Relaxed structures from a DFT study of Sb on In's site in In3AlAs4 (P-43m)

They can include metastable forms and reference structures, such as a clean host or a free molecule. Learned potentials proposed many of the starting structures, and made any amorphous part.

A periodic cell (Al6As24In17Sb, charge -2), relaxed in HSE06:
48
Lattice="-5.9727 -5.9727 5.9727 -5.9727 5.9727 5.9727 -5.9727 0 -11.9455" pbc="T T T"
In -8.936 -0.025 -8.909
As -10.517 -1.442 -7.367
As -7.331 1.351 -7.367
Al -11.847 0.166 -6.008
In -8.844 2.969 -5.97
In -8.958 -2.989 -5.926
Al -5.965 -0.034 -5.881
As -10.526 -4.615 -4.573
As -13.35 4.552 -4.551
As -7.446 -1.419 -4.46
As -4.559 1.446 -4.494
As -10.415 1.478 -4.498
Sb -12.563 -3.16 -3.603
In -3.005 -0.036 -3.002
In -11.929 2.998 -2.988
In -5.992 -2.975 -2.945
In -14.847 0.076 -2.944
In -9.068 -0.087 -2.836
As -10.7 -1.565 -1.459
As -16.38 -1.481 -1.483
As -4.53 -1.447 -1.391
As -7.403 1.41 -1.448
As -13.307 1.463 -1.354
As -10.51 4.525 -1.376
In -9.046 -2.904 0.014
Al -11.827 -0.016 0.046
Al -6.013 -0.028 0.009
In -8.934 2.937 0.021
As -4.568 1.331 1.446
As -7.395 4.593 1.352
As -13.359 -1.384 1.468
As -7.459 -1.393 1.465
As -10.487 1.449 1.524
In -5.925 3.064 2.86
In -11.924 -2.919 3.05
In -5.985 -2.931 2.964
In -14.93 0.02 3.066
In -8.974 -0.017 3.128
As -7.321 -4.636 4.442
As -7.31 1.549 4.445
As -13.387 1.475 4.61
As -10.404 -1.57 4.686
Al -11.864 0.007 5.93
Al -5.9 5.899 5.899
In -8.911 2.942 5.984
In -8.652 -3.29 6.237
As -7.835 -0.83 6.831
As -10.514 1.47 7.446

A periodic cell (Al6As24In17Sb, charge -4), relaxed in HSE06:
48
Lattice="-5.9727 -5.9727 5.9727 -5.9727 5.9727 5.9727 -5.9727 0 -11.9455" pbc="T T T"
In -8.864 0.017 -8.843
As -7.16 1.453 -7.472
As -10.447 -1.476 -7.36
As -10.471 4.514 -7.352
In -8.818 2.889 -6.055
In -9.044 -3.158 -5.853
Al -6.016 -0.072 -5.924
As -7.464 -1.496 -4.496
As -4.547 1.338 -4.481
As -10.405 1.461 -4.506
As -13.371 4.53 -4.514
As -10.667 -4.52 -4.325
Sb -12.95 -2.402 -3.631
In -11.925 2.977 -2.966
In -5.992 -2.986 -2.939
In -14.646 -0.243 -2.888
In -9.078 -0.157 -2.87
In -2.952 -0.04 -2.909
In -5.954 2.965 -2.942
As -10.709 -1.634 -1.47
As -7.415 1.348 -1.435
As -10.473 4.505 -1.374
As -4.513 -1.492 -1.349
As -13.308 1.423 -1.348
In -9.056 -2.985 0.012
Al -11.822 -0.055 0.031
Al -6.012 -0.067 0.045
In -8.928 2.916 0.035
Al -17.819 -0.025 0.079
As -7.397 4.627 1.337
As -13.324 -1.48 1.434
As -4.543 1.302 1.445
As -7.466 -1.451 1.473
As -10.48 1.412 1.533
In -5.829 3.157 2.792
In -14.941 -0.036 2.932
In -5.956 -2.967 2.985
In -8.919 -0.015 3.146
As -7.266 1.67 4.331
As -7.321 -4.591 4.568
As -13.407 1.421 4.558
As -10.473 -1.55 4.651
Al -5.817 0.21 5.816
Al -11.873 0.065 5.948
In -8.895 2.856 6.038
In -8.733 -3.112 6.23
As -7.948 -0.466 6.454
As -10.464 1.37 7.547

A periodic cell (Al6As24In17Sb, charge -3, net moment 1 μB), relaxed in HSE06:
48
Lattice="-5.9727 -5.9727 5.9727 -5.9727 5.9727 5.9727 -5.9727 0 -11.9455" pbc="T T T"
In -8.869 0.008 -8.866
As -10.464 -1.453 -7.362
As -7.206 1.42 -7.427
Al -11.788 0.195 -6.05
In -8.815 2.899 -6.007
In -9.023 -3.105 -5.873
Al -5.991 -0.068 -5.904
As -7.451 -1.48 -4.486
As -4.549 1.376 -4.489
As -10.393 1.464 -4.476
As -13.344 4.541 -4.537
As -10.671 -4.489 -4.385
Sb -12.917 -2.641 -3.616
In -11.925 2.986 -2.969
In -5.988 -2.993 -2.944
In -14.722 -0.091 -2.92
In -2.968 -0.04 -2.949
In -9.052 -0.147 -2.845
As -10.696 -1.629 -1.476
As -16.391 -1.479 -1.424
As -4.515 -1.479 -1.374
As -7.398 1.368 -1.441
As -10.482 4.513 -1.377
As -13.299 1.432 -1.341
In -9.045 -2.965 0.008
Al -11.818 -0.062 0.032
Al -6.006 -0.06 0.03
Al -17.803 -0.023 0.022
In -8.925 2.922 0.019
As -7.391 4.599 1.349
As -13.349 -1.434 1.452
As -7.459 -1.438 1.461
As -4.554 1.298 1.45
As -10.482 1.423 1.516
In -5.872 3.098 2.83
In -11.931 -2.975 3.024
In -5.964 -2.943 2.983
In -14.961 0.013 2.976
In -8.94 -0.017 3.114
As -7.28 1.595 4.396
As -7.313 -4.613 4.514
As -10.448 -1.554 4.648
As -13.394 1.431 4.576
Al -11.871 0.035 5.947
In -8.902 2.897 6.019
In -8.743 -3.185 6.189
As -7.939 -0.571 6.594
As -10.491 1.417 7.507

A periodic cell (Al6As24In17Sb, charge -1, net moment 1 μB), relaxed in HSE06:
48
Lattice="-5.9727 -5.9727 5.9727 -5.9727 5.9727 5.9727 -5.9727 0 -11.9455" pbc="T T T"
In -8.879 0.033 -8.955
As -7.397 1.246 -7.143
In -8.952 -2.908 -5.964
In -8.901 3.008 -5.935
Al -5.92 -0.087 -5.783
As -10.408 -4.621 -4.585
As -4.493 1.447 -4.482
As -10.473 1.467 -4.526
As -13.323 4.549 -4.547
As -7.423 -1.461 -4.411
Sb -12.507 -3.489 -3.433
In -14.88 0.057 -2.998
In -11.935 2.98 -2.968
In -5.988 2.975 -2.966
In -9.081 -0.073 -2.886
In -2.947 0.01 -2.938
As -10.766 -1.588 -1.581
As -16.412 -1.453 -1.482
As -4.535 -1.427 -1.412
As -7.429 1.405 -1.428
As -13.369 1.46 -1.385
As -10.517 4.532 -1.379
As -7.432 -4.507 -1.34
In -9.085 -2.882 -0.054
Al -17.843 -0.029 -0.035
Al -11.885 -0.027 -0.029
Al -5.968 0.016 0.013
In -8.941 2.975 0.022
As -7.428 -1.424 1.41
As -10.515 1.437 1.446
As -4.475 1.442 1.4
As -7.394 4.576 1.419
As -13.349 -1.393 1.464
In -5.919 3.019 2.904
In -5.978 -2.96 2.967
In -8.954 0.008 2.989
In -11.949 2.939 3.048
In -14.896 -0.01 3.079
As -10.522 -1.421 4.54
As -4.537 -1.392 4.507
As -7.385 1.524 4.454
As -7.349 -4.526 4.559
Al -5.918 0.159 5.873
In -8.891 -2.919 5.979
Al -11.928 0.025 5.982
In -8.926 3.004 5.976
As -7.377 -1.184 7.241
As -10.498 1.463 7.408

A periodic cell (Al6As24In17Sb, charge +2), relaxed in DD-RSH-CAM:
48
Lattice="-5.9727 -5.9727 5.9727 -5.9727 5.9727 5.9727 -5.9727 0 -11.9455" pbc="T T T"
As -7.426 1.454 -7.416
In -8.925 -2.925 -6.004
Al -11.899 0.006 -5.984
Al -5.901 0.019 -5.981
In -8.992 3.052 -5.942
As -7.358 -1.407 -4.581
As -10.491 -4.52 -4.528
As -10.508 1.429 -4.543
As -4.54 1.446 -4.527
Sb -11.945 -2.98 -2.984
In -8.91 0.014 -3.043
In -2.983 -0.008 -2.986
In -11.942 2.995 -2.987
In -5.973 2.986 -2.961
In -14.972 0.014 -2.931
As -10.491 -1.442 -1.444
As -4.538 -1.431 -1.438
As -13.376 1.43 -1.43
As -7.413 1.416 -1.428
As -10.506 4.534 -1.43
In -8.915 -3.051 0.018
Al -11.987 0.006 0.012
Al -5.98 -0.017 -0.016
Al -0.069 0.017 0.008
In -8.947 2.98 0.008
As -13.377 -1.42 1.448
As -7.407 -1.431 1.413
As -10.496 1.394 1.403
As -4.595 1.436 1.438
As -7.404 4.538 1.438
In -3.02 -0.007 2.918
In -5.967 -2.987 2.958
In -8.956 -0.024 2.988
In -11.903 2.984 2.95
In -6.009 2.984 3.021
In -14.894 -0.005 3.057
As -7.399 -4.525 4.528
As -4.537 -1.421 4.526
As -13.319 1.437 4.536
As -10.508 -1.429 4.56
As -7.417 1.395 4.572
As -4.584 4.569 4.579
In -9.002 -3.052 5.953
Al -11.935 -0.017 5.992
In -8.969 2.982 5.963
As -7.423 -1.445 7.416
As -10.498 1.415 7.4
As -7.409 4.532 7.404

A periodic cell (Al6As24In17Sb, charge +1, net moment 1 μB), relaxed in DD-RSH-CAM:
48
Lattice="-5.9727 -5.9727 5.9727 -5.9727 5.9727 5.9727 -5.9727 0 -11.9455" pbc="T T T"
As -7.446 1.389 -7.364
In -8.937 -2.952 -5.992
Al -11.922 0.013 -5.99
Al -5.927 -0.006 -5.962
In -8.981 3.025 -5.954
As -10.468 -4.589 -4.58
As -7.374 -1.427 -4.553
As -10.514 1.431 -4.542
As -4.537 1.438 -4.531
Sb -11.943 -2.99 -2.985
In -14.961 0.021 -2.952
In -8.925 0.018 -3.021
In -2.984 -0.006 -2.987
In -11.942 2.991 -2.986
In -5.967 2.984 -2.974
As -10.466 -1.388 -1.39
As -4.533 -1.428 -1.425
As -13.371 1.432 -1.431
As -7.404 1.428 -1.429
As -10.506 4.537 -1.436
In -8.929 -3.013 0.022
Al -11.967 0.014 0.02
Al -5.976 -0.008 -0.009
Al -0.041 -0.007 -0.01
In -8.956 2.983 0
As -13.369 -1.435 1.439
As -7.402 -1.421 1.433
As -10.507 1.421 1.421
As -4.564 1.432 1.425
As -7.408 4.541 1.428
In -3.014 -0.012 2.948
In -5.974 -2.988 2.973
In -14.895 -0.012 3.024
In -8.958 0 2.988
In -11.917 2.985 2.986
In -5.99 2.983 2.984
As -7.403 -4.535 4.53
As -10.515 -1.422 4.541
As -4.545 -1.432 4.534
As -13.348 1.436 4.546
As -4.568 4.547 4.55
As -7.405 1.422 4.552
In -8.986 -3.015 5.95
Al -11.942 -0.009 5.982
In -8.961 2.98 5.973
As -7.45 -1.393 7.368
As -10.512 1.426 7.402
As -7.406 4.533 7.408

A periodic cell (Al6As24In17Sb), relaxed in DD-RSH-CAM:
48
Lattice="-5.9727 -5.9727 5.9727 -5.9727 5.9727 5.9727 -5.9727 0 -11.9455" pbc="T T T"
As -7.449 1.334 -7.329
In -8.951 -2.985 -5.977
In -8.966 2.991 -5.97
Al -5.962 -0.028 -5.936
As -10.471 -4.641 -4.619
As -7.397 -1.446 -4.523
As -10.52 1.434 -4.539
As -4.54 1.426 -4.532
Sb -11.937 -2.989 -2.98
In -8.946 0.015 -2.992
In -2.986 -0.017 -2.988
In -11.943 2.991 -2.986
In -5.97 -2.983 -2.946
As -4.539 -1.422 -1.407
As -13.365 1.434 -1.433
As -7.391 1.439 -1.431
As -10.518 4.542 -1.426
As -10.458 -1.335 -1.327
In -8.948 -2.987 0.028
Al -11.952 0.036 0.039
Al -5.973 0.006 0.002
In -8.963 2.978 -0.006
As -13.364 -1.443 1.427
As -7.392 -1.416 1.443
As -4.53 1.425 1.413
As -7.405 4.546 1.41
As -10.524 1.454 1.45
In -5.967 2.987 2.947
In -11.934 -2.982 2.988
In -5.974 -2.986 2.983
In -14.914 -0.025 2.997
In -8.954 0.016 2.986
In -3.002 -0.027 2.972
As -7.401 -4.548 4.528
As -10.52 -1.411 4.531
As -4.551 -1.441 4.548
As -7.386 1.451 4.527
As -4.546 4.528 4.521
As -13.384 1.426 4.558
In -8.967 -2.989 5.94
Al -5.964 0.03 5.943
Al -5.983 5.943 5.934
Al -11.946 0.005 5.973
In -8.952 2.977 5.974
As -7.452 -1.354 7.315
As -10.519 1.435 7.402
As -7.397 4.539 7.397
In -8.966 0.014 8.964

A periodic cell (Al6As24In17Sb, charge -2), relaxed in DD-RSH-CAM:
48
Lattice="-5.9727 -5.9727 5.9727 -5.9727 5.9727 5.9727 -5.9727 0 -11.9455" pbc="T T T"
In -8.932 -0.019 -8.908
As -10.518 -1.439 -7.365
As -7.315 1.356 -7.37
Al -11.843 0.167 -6.008
In -8.838 2.969 -5.971
In -8.959 -2.99 -5.923
Al -5.963 -0.033 -5.88
As -10.534 -4.612 -4.567
As -13.348 4.558 -4.554
As -7.445 -1.413 -4.462
As -4.562 1.446 -4.496
As -10.412 1.477 -4.5
Sb -12.561 -3.146 -3.599
In -3.007 -0.038 -3.002
In -11.93 2.998 -2.99
In -5.992 -2.974 -2.946
In -14.843 0.074 -2.938
In -9.074 -0.095 -2.834
As -10.72 -1.577 -1.468
As -16.382 -1.48 -1.479
As -7.403 1.405 -1.45
As -4.533 -1.446 -1.386
As -10.513 4.526 -1.373
As -13.3 1.461 -1.347
Al -17.843 -0.071 -0.072
In -9.052 -2.903 0.008
Al -11.824 -0.021 0.044
Al -6.018 -0.03 0.007
In -8.935 2.935 0.02
As -7.394 4.598 1.345
As -4.574 1.326 1.442
As -13.357 -1.377 1.467
As -7.463 -1.391 1.46
As -10.49 1.443 1.522
In -5.924 3.067 2.856
In -5.986 -2.929 2.962
In -11.925 -2.918 3.05
In -14.932 0.023 3.07
In -8.975 -0.018 3.132
As -7.317 -4.64 4.441
As -7.303 1.547 4.446
As -13.383 1.474 4.615
As -10.402 -1.575 4.695
Al -11.86 0.006 5.929
In -8.909 2.94 5.986
In -8.655 -3.292 6.235
As -7.831 -0.83 6.827
As -10.514 1.464 7.446

A periodic cell (Al6As24In17Sb, charge -4), relaxed in DD-RSH-CAM:
48
Lattice="-5.9727 -5.9727 5.9727 -5.9727 5.9727 5.9727 -5.9727 0 -11.9455" pbc="T T T"
In -8.859 0.023 -8.839
As -7.139 1.464 -7.483
As -10.445 -1.475 -7.356
As -10.475 4.519 -7.344
Al -11.786 0.21 -6.129
In -8.813 2.887 -6.061
Al -6.018 -0.069 -5.929
In -9.048 -3.163 -5.846
As -7.464 -1.49 -4.502
As -4.55 1.332 -4.483
As -10.402 1.461 -4.507
As -13.371 4.536 -4.517
As -10.682 -4.513 -4.311
Sb -12.937 -2.4 -3.632
In -11.926 2.979 -2.967
In -5.992 -2.984 -2.941
In -14.649 -0.24 -2.885
In -9.085 -0.165 -2.869
In -2.952 -0.042 -2.907
In -5.955 2.964 -2.943
As -10.725 -1.646 -1.476
As -7.416 1.341 -1.437
As -10.475 4.508 -1.371
As -4.514 -1.493 -1.343
As -13.305 1.423 -1.343
In -9.062 -2.987 0.009
Al -11.82 -0.058 0.027
Al -6.014 -0.069 0.044
In -8.928 2.913 0.035
Al -17.818 -0.019 0.085
As -7.396 4.633 1.331
As -13.322 -1.477 1.43
As -4.544 1.296 1.442
As -7.469 -1.449 1.468
As -10.483 1.406 1.532
In -5.823 3.162 2.787
In -14.943 -0.035 2.932
In -5.958 -2.964 2.985
In -8.92 -0.016 3.151
As -7.258 1.67 4.331
As -7.316 -4.593 4.57
As -13.405 1.42 4.559
As -10.475 -1.551 4.658
Al -11.871 0.067 5.947
In -8.893 2.851 6.04
In -8.735 -3.113 6.228
As -7.946 -0.466 6.453
As -10.466 1.364 7.55

A periodic cell (Al6As24In17Sb, charge -3, net moment 1 μB), relaxed in DD-RSH-CAM:
48
Lattice="-5.9727 -5.9727 5.9727 -5.9727 5.9727 5.9727 -5.9727 0 -11.9455" pbc="T T T"
In -8.865 0.014 -8.864
As -10.463 -1.451 -7.359
As -7.186 1.429 -7.436
Al -11.784 0.195 -6.05
In -8.81 2.898 -6.012
In -9.026 -3.108 -5.868
Al -5.992 -0.066 -5.906
As -7.451 -1.475 -4.491
As -4.553 1.373 -4.491
As -10.391 1.463 -4.478
As -13.343 4.547 -4.54
As -10.685 -4.482 -4.373
Sb -12.91 -2.634 -3.612
In -11.926 2.987 -2.97
In -5.988 -2.991 -2.946
In -14.719 -0.095 -2.916
In -2.969 -0.041 -2.948
In -9.058 -0.155 -2.842
As -10.714 -1.64 -1.483
As -16.396 -1.476 -1.416
As -4.516 -1.48 -1.368
As -7.397 1.363 -1.442
As -10.485 4.516 -1.374
As -13.295 1.431 -1.335
In -9.05 -2.966 0.004
Al -11.815 -0.066 0.029
Al -6.009 -0.062 0.029
Al -17.803 -0.018 0.027
In -8.925 2.92 0.019
As -7.39 4.605 1.343
As -13.349 -1.428 1.449
As -4.556 1.293 1.448
As -7.462 -1.436 1.456
As -10.485 1.417 1.513
In -5.868 3.103 2.826
In -11.933 -2.975 3.023
In -5.963 -2.941 2.982
In -14.964 0.017 2.977
In -8.94 -0.018 3.119
As -7.273 1.594 4.396
As -7.308 -4.615 4.515
As -13.392 1.43 4.579
As -10.45 -1.556 4.654
Al -11.869 0.036 5.945
In -8.899 2.892 6.021
In -8.745 -3.186 6.188
As -7.937 -0.57 6.588
As -10.49 1.409 7.51

A periodic cell (Al6As24In17Sb, charge -1, net moment 1 μB), relaxed in DD-RSH-CAM:
48
Lattice="-5.9727 -5.9727 5.9727 -5.9727 5.9727 5.9727 -5.9727 0 -11.9455" pbc="T T T"
In -8.874 0.038 -8.957
As -7.386 1.248 -7.14
In -8.953 -2.904 -5.962
In -8.897 3.012 -5.936
Al -5.916 -0.087 -5.778
As -10.413 -4.616 -4.581
As -13.319 4.552 -4.55
As -4.492 1.448 -4.483
As -10.47 1.466 -4.529
As -7.421 -1.456 -4.411
Sb -12.513 -3.49 -3.434
In -14.877 0.056 -2.995
In -11.936 2.978 -2.968
In -5.99 2.975 -2.965
In -9.088 -0.08 -2.882
In -2.946 0.01 -2.936
As -10.789 -1.6 -1.595
As -16.415 -1.45 -1.479
As -4.539 -1.425 -1.409
As -7.43 1.399 -1.429
As -13.367 1.458 -1.377
As -10.521 4.534 -1.377
As -7.43 -4.507 -1.333
In -9.093 -2.877 -0.062
Al -17.841 -0.026 -0.032
Al -11.882 -0.033 -0.036
Al -5.971 0.015 0.012
In -8.942 2.974 0.021
As -7.43 -1.425 1.404
As -10.52 1.431 1.44
As -4.479 1.438 1.395
As -7.392 4.58 1.415
As -13.345 -1.385 1.463
In -5.919 3.019 2.902
In -5.978 -2.96 2.965
In -8.955 0.006 2.989
In -11.949 2.937 3.047
In -14.897 -0.007 3.082
As -10.523 -1.421 4.545
As -4.538 -1.387 4.505
As -7.383 1.521 4.457
As -7.344 -4.528 4.564
Al -5.913 0.161 5.872
In -8.887 -2.92 5.984
Al -11.928 0.025 5.981
In -8.926 3.004 5.977
As -7.364 -1.182 7.244
As -10.498 1.459 7.407
